Relaxed structures: P-6m2 WC(10-10) on C2/c V2Se9(110)

8 cells of WC(10-10) on 1 of V2Se9(110), with [1-21-3] along [001]; the film is strained by +2.8% and −1.5% in the plane and −0.3% along its normal. The learned potential PET-MAD placed the film on the substrate, for up to three pairs of terminations. DFT then relaxed up to 6 Å on each side of the interface, with the rest of the substrate held and the rest of the film rigid, and the same atoms of each slab alone.

The interface (40 C, 54 Se, 12 V and 40 W atoms), relaxed in r2SCAN+rVV10:
146
Lattice="8.1498 0 0 -0.5548 8.178 0 0 0 50.4" pbc="T T F"
Se 5.01 5.797 7.281
Se 3.109 3.157 8.123
Se 7.029 5.812 8.387
V 5.429 4.095 8.945
Se 5.545 1.676 9.277
Se 1.713 4.207 9.698
Se 1.178 0.809 9.833
Se 2.638 7.87 9.861
Se 7.366 3.017 10.09
V 3.165 2.186 10.466
Se 4.413 4.621 10.901
Se 0.354 6.111 11.958
Se 6.149 7.09 11.968
V 2.14 0.204 12.076
Se 4.249 1.508 12.616
Se 2.251 2.63 12.77
Se 7.84 0.729 12.921
Se 2.791 6.322 12.927
Se 6.31 4.296 14.091
V 7.312 6.608 14.194
Se 1.61 7.539 14.559
Se 0.136 4.526 15.242
Se 5.24 7.455 15.338
Se 3.765 4.442 16.021
V 6.214 5.373 16.386
Se 7.215 7.684 16.489
Se 6.24 3.074 17.66
Se 2.585 5.659 17.654
Se 3.695 1.149 17.861
Se 1.72 2.322 17.881
V 3.792 3.599 18.511
Se 7.421 4.897 18.566
Se 5.003 5.891 18.622
Se 0.928 7.548 20.006
Se 7.214 0.364 20.061
V 2.694 1.662 20.116
Se 4.765 2.939 20.746
Se 2.79 4.113 20.767
Se 0.245 2.188 20.968
Se 3.346 7.78 20.974
Se 6.865 5.755 22.138
V -0.283 8.066 22.241
Se 2.72 0.819 22.606
Se 0.69 5.984 23.289
Se 6.35 0.736 23.385
Se 4.32 5.9 24.068
V 6.768 6.832 24.433
Se 0.175 0.965 24.536
Se 6.769 4.503 25.666
Se 3.202 7.177 25.701
Se 4.031 2.658 25.781
Se 2.126 3.935 25.916
V 4.324 5.056 26.515
Se -0.165 6.288 26.613
Se 5.603 7.309 26.663
Se 1.89 0.872 28.075
V 3.122 3.143 28.065
Se 7.387 2.087 28.414
Se 4.178 0.961 28.639
Se 5.264 4.236 28.739
Se 3.361 5.574 28.751
Se 0.771 3.646 29.263
V 0.604 1.346 30.451
Se 6.662 0.056 30.699
Se 1.346 7.378 30.774
Se 3.285 2.635 30.965
C 0.603 1.42 32.41
C 2.171 7.521 32.522
C 6.285 7.54 32.485
C 2.498 3.44 32.557
C 6.566 3.466 32.604
C 0.332 5.486 32.639
C 4.377 5.516 32.61
C 4.616 1.398 32.676
W 6.694 1.408 33.187
W 0.422 3.45 33.217
W 2.36 5.473 33.243
W 6.412 5.462 33.219
W 0.164 7.514 33.239
W 4.232 7.495 33.223
W 2.601 1.407 33.272
W 4.539 3.463 33.261
C 1.659 0.379 34.908
C 5.744 0.385 34.899
C 3.564 2.426 34.939
C 7.639 2.421 34.882
C 1.389 4.465 34.916
C 5.475 4.473 34.92
C 3.286 6.53 34.911
C 7.358 6.52 34.903
W 3.703 0.383 35.733
W 7.773 0.384 35.721
W 1.527 2.424 35.735
W 5.608 2.425 35.731
W 3.423 4.475 35.733
W 7.505 4.468 35.728
W 1.246 6.516 35.728
W 5.322 6.524 35.733
C 0.58 1.403 37.404
C 4.655 1.403 37.404
C 2.479 3.447 37.404
C 6.553 3.447 37.404
C 0.302 5.492 37.404
C 4.377 5.492 37.404
C 2.201 7.537 37.404
C 6.276 7.537 37.404
W 2.616 1.406 38.234
W 6.691 1.406 38.234
W 0.439 3.45 38.234
W 4.514 3.45 38.234
W 2.338 5.495 38.234
W 6.413 5.495 38.234
W 0.162 7.539 38.234
W 4.237 7.539 38.234
C 1.665 0.382 39.91
C 5.739 0.382 39.91
C 3.563 2.427 39.91
C 7.638 2.427 39.91
C 1.387 4.471 39.91
C 5.462 4.471 39.91
C 3.286 6.516 39.91
C 7.361 6.516 39.91
W 3.703 0.385 40.757
W 7.778 0.385 40.757
W 1.527 2.429 40.757
W 5.602 2.429 40.757
W 3.426 4.474 40.757
W 7.501 4.474 40.757
W 1.25 6.518 40.757
W 5.324 6.518 40.757
C 0.575 1.407 42.466
C 4.65 1.407 42.466
C 2.474 3.452 42.466
C 6.548 3.452 42.466
C 0.297 5.496 42.466
C 4.372 5.496 42.466
C 2.196 7.541 42.466
C 6.271 7.541 42.466
W 2.614 1.409 43.172
W 6.689 1.409 43.172
W 0.438 3.454 43.172
W 4.513 3.454 43.172
W 2.336 5.498 43.172
W 6.411 5.498 43.172
W 0.16 7.543 43.172
W 4.235 7.543 43.172

The slab of C2/c V2Se9(110) alone (54 Se and 12 V atoms), relaxed in r2SCAN+rVV10:
66
Lattice="8.1498 0 0 -0.5548 8.178 0 0 0 38.4" pbc="T T F"
Se 5.01 5.797 7.185
Se 3.109 3.157 8.027
Se 7.029 5.812 8.291
V 5.429 4.095 8.849
Se 5.545 1.676 9.181
Se 1.713 4.207 9.601
Se 1.178 0.809 9.737
Se 2.638 7.87 9.765
Se 7.366 3.017 9.993
V 3.165 2.186 10.37
Se 4.413 4.621 10.804
Se 0.354 6.111 11.862
Se 6.149 7.09 11.871
V 2.14 0.204 11.98
Se 4.249 1.508 12.52
Se 2.251 2.63 12.673
Se 7.84 0.729 12.824
Se 2.791 6.322 12.83
Se 6.31 4.296 13.995
V 7.312 6.608 14.098
Se 1.61 7.539 14.463
Se 0.136 4.526 15.146
Se 5.24 7.455 15.242
Se 3.765 4.442 15.925
V 6.214 5.373 16.29
Se 7.215 7.684 16.393
Se 6.24 3.074 17.563
Se 2.585 5.659 17.557
Se 3.695 1.149 17.764
Se 1.72 2.322 17.785
V 3.792 3.599 18.415
Se 7.421 4.897 18.47
Se 5.003 5.891 18.525
Se 0.928 7.548 19.909
Se 7.214 0.364 19.965
V 2.694 1.662 20.02
Se 4.765 2.939 20.65
Se 2.79 4.113 20.67
Se 0.245 2.188 20.871
Se 3.346 7.78 20.877
Se 6.865 5.755 22.041
V -0.283 8.066 22.145
Se 2.72 0.819 22.51
Se 0.69 5.984 23.193
Se 6.35 0.736 23.289
Se 4.32 5.9 23.972
V 6.768 6.832 24.337
Se 0.175 0.965 24.44
Se 6.79 4.558 25.635
Se 3.12 7.141 25.556
Se 4.242 2.672 25.813
Se 2.226 3.784 25.896
V 4.323 5.106 26.442
Se -0.209 6.403 26.535
Se 5.543 7.379 26.553
Se 2.094 0.711 27.639
V 3.286 3.071 28.098
Se 7.268 2.276 28.493
Se 3.261 5.617 28.628
Se 5.274 4.482 28.703
Se 4.752 1.107 28.883
Se 0.941 3.691 29.245
V 1.097 1.275 29.606
Se 7.185 7.644 30.131
Se 3.383 2.204 30.456
Se 1.008 7.838 31.305

The strained slab of P-6m2 WC(10-10) alone (40 C and 40 W atoms), relaxed in r2SCAN+rVV10:
80
Lattice="8.1498 0 0 -0.5548 8.178 0 0 0 24" pbc="T T F"
C 0.703 1.289 6.717
C 4.778 1.289 6.716
C 2.602 3.333 6.716
C 6.677 3.333 6.717
C 0.426 5.378 6.716
C 4.501 5.378 6.717
C 2.324 7.422 6.716
C 6.399 7.422 6.716
W 2.74 1.289 7.309
W 6.815 1.289 7.309
W 0.564 3.333 7.309
W 4.639 3.333 7.309
W 2.463 5.378 7.309
W 6.538 5.378 7.309
W 0.287 7.422 7.309
W 4.362 7.422 7.309
C 1.791 0.266 9.019
C 5.866 0.266 9.019
C 3.69 2.311 9.019
C 7.765 2.311 9.019
C 1.514 4.355 9.019
C 5.589 4.355 9.019
C 3.413 6.4 9.019
C 7.487 6.4 9.019
W 3.829 0.266 9.83
W 7.904 0.266 9.83
W 1.653 2.311 9.83
W 5.728 2.311 9.83
W 3.551 4.355 9.83
W 7.626 4.355 9.83
W 1.375 6.4 9.83
W 5.45 6.4 9.83
C 0.704 1.287 11.505
C 4.779 1.287 11.505
C 2.603 3.332 11.505
C 6.678 3.332 11.505
C 0.426 5.376 11.505
C 4.501 5.376 11.505
C 2.325 7.421 11.505
C 6.4 7.421 11.505
W 2.74 1.29 12.335
W 6.815 1.29 12.335
W 0.564 3.335 12.335
W 4.638 3.335 12.335
W 2.462 5.379 12.335
W 6.537 5.379 12.335
W 0.286 7.424 12.335
W 4.361 7.424 12.335
C 1.788 0.267 14.011
C 5.863 0.267 14.011
C 3.687 2.311 14.011
C 7.762 2.311 14.011
C 1.511 4.356 14.011
C 5.586 4.356 14.011
C 3.41 6.4 14.011
C 7.485 6.4 14.011
W 3.827 0.269 14.858
W 7.902 0.269 14.858
W 1.651 2.314 14.858
W 5.726 2.314 14.858
W 3.55 4.358 14.858
W 7.625 4.358 14.858
W 1.374 6.403 14.858
W 5.448 6.403 14.858
C 0.699 1.292 16.567
C 4.774 1.292 16.567
C 2.598 3.336 16.567
C 6.673 3.336 16.567
C 0.421 5.381 16.567
C 4.496 5.381 16.567
C 2.32 7.425 16.567
C 6.395 7.425 16.567
W 2.738 1.293 17.273
W 6.813 1.293 17.273
W 0.562 3.338 17.273
W 4.637 3.338 17.273
W 2.461 5.382 17.273
W 6.535 5.382 17.273
W 0.284 7.427 17.273
W 4.359 7.427 17.273
